Relaxed surfaces of GeSnO3 (R-3)

Miller indices refer to the conventional cell with roughly a = 5.0 Å, c = 21.7 Å. A slab's termination, or an adsorbate's site, needn't be the most stable one. Unless it was free, the lattice is the bulk crystal's, which may come from another functional.

A (0001) slab (4 Ge, 12 O and 4 Sn atoms), relaxed in r2SCAN:
20
Lattice="4.9367 0 0 -2.4684 4.2753 0 0 0 25.9925" pbc="T T F"
Sn 0 0 7.141
O 1.796 0 8.3
O -0.898 1.555 8.3
O 1.57 2.72 8.3
Ge 2.468 1.425 9.34
Ge 0 2.85 9.342
O 3.141 0.001 10.382
O 0.899 1.555 10.382
O 3.365 2.72 10.382
Sn 0 0 11.541
Sn 0 2.85 14.452
O 1.571 0.13 15.61
O 4.038 1.296 15.61
O 1.796 2.849 15.61
Ge 0 0 16.65
Ge 2.468 1.425 16.652
O 3.367 0.13 17.693
O 0.898 1.295 17.693
O 3.141 2.851 17.693
Sn 0 2.85 18.852
